Relaxed crystal structures

Ta8CN7 (Fm-3m), relaxed in r2SCAN:
{"group": "Fm-3m", "cell": {"a": 8.817}, "sites": [["Ta", "8c", 0.25, 0.25, 0.25], ["Ta", "24e", 0.2426, 0, 0], ["C", "4a", 0, 0, 0], ["N", "4b", 0.5, 0.5, 0.5], ["N", "24d", 0, 0.25, 0.25]]}

ScTa5C5 (C2/m), relaxed in r2SCAN:
{"group": "C2/m", "cell": {"a": 9.923, "b": 4.494, "c": 6.274, "beta": 108.54}, "sites": [["Sc", "2a", 0, 0, 0], ["Ta", "2c", 0, 0, 0.5], ["Ta", "4i", 0.3304, 0, 0.1608], ["Ta", "4i", 0.331, 0, 0.6696], ["C", "2b", 0, 0.5, 0], ["C", "4i", 0.1684, 0, 0.3389], ["C", "4i", 0.1718, 0, 0.8318]]}

Ta3SiC (Cmcm), relaxed in r2SCAN:
{"group": "Cmcm", "cell": {"a": 3.315, "b": 10.414, "c": 8.204}, "sites": [["Ta", "4c", 0, 0.0568, 0.25], ["Ta", "8f", 0, 0.3631, 0.0547], ["Si", "4c", 0, 0.7444, 0.25], ["C", "4a", 0, 0, 0]]}

HoTaC2 (R-3m), relaxed in r2SCAN:
{"group": "R-3m", "cell": {"a": 3.285, "c": 16.661}, "sites": [["Ho", "3a", 0, 0, 0], ["Ta", "3b", 0, 0, 0.5], ["C", "6c", 0, 0, 0.2395]]}

Ta4Ni2C (Fd-3m), relaxed in r2SCAN:
{"group": "Fd-3m", "origin": 2, "cell": {"a": 11.615}, "sites": [["Ta", "16c", 0, 0, 0], ["Ta", "48f", 0.4418, 0.125, 0.125], ["Ni", "32e", 0.2051, 0.2051, 0.2051], ["C", "16d", 0.5, 0.5, 0.5]]}

HfTa3C2 (P-3m1), relaxed in r2SCAN:
{"group": "P-3m1", "cell": {"a": 6.292, "c": 5.026}, "sites": [["Hf", "2d", "1/3", "2/3", 0.2719], ["Ta", "6i", 0.1663, 0.8337, 0.7558], ["C", "1a", 0, 0, 0], ["C", "3e", 0.5, 0, 0]]}

HfTa3C2 (P-3m1), relaxed in r2SCAN:
{"group": "P-3m1", "cell": {"a": 3.137, "c": 10.007}, "sites": [["Hf", "1a", 0, 0, 0], ["Ta", "1b", 0, 0, 0.5], ["Ta", "2d", "1/3", "2/3", 0.738], ["C", "2d", "1/3", "2/3", 0.1411]]}

HoTaC2 (R-3m), relaxed in PBEsol:
{"group": "R-3m", "cell": {"a": 3.261, "c": 16.534}, "sites": [["Ho", "3a", 0, 0, 0], ["Ta", "3b", 0, 0, 0.5], ["C", "6c", 0, 0, 0.2398]]}
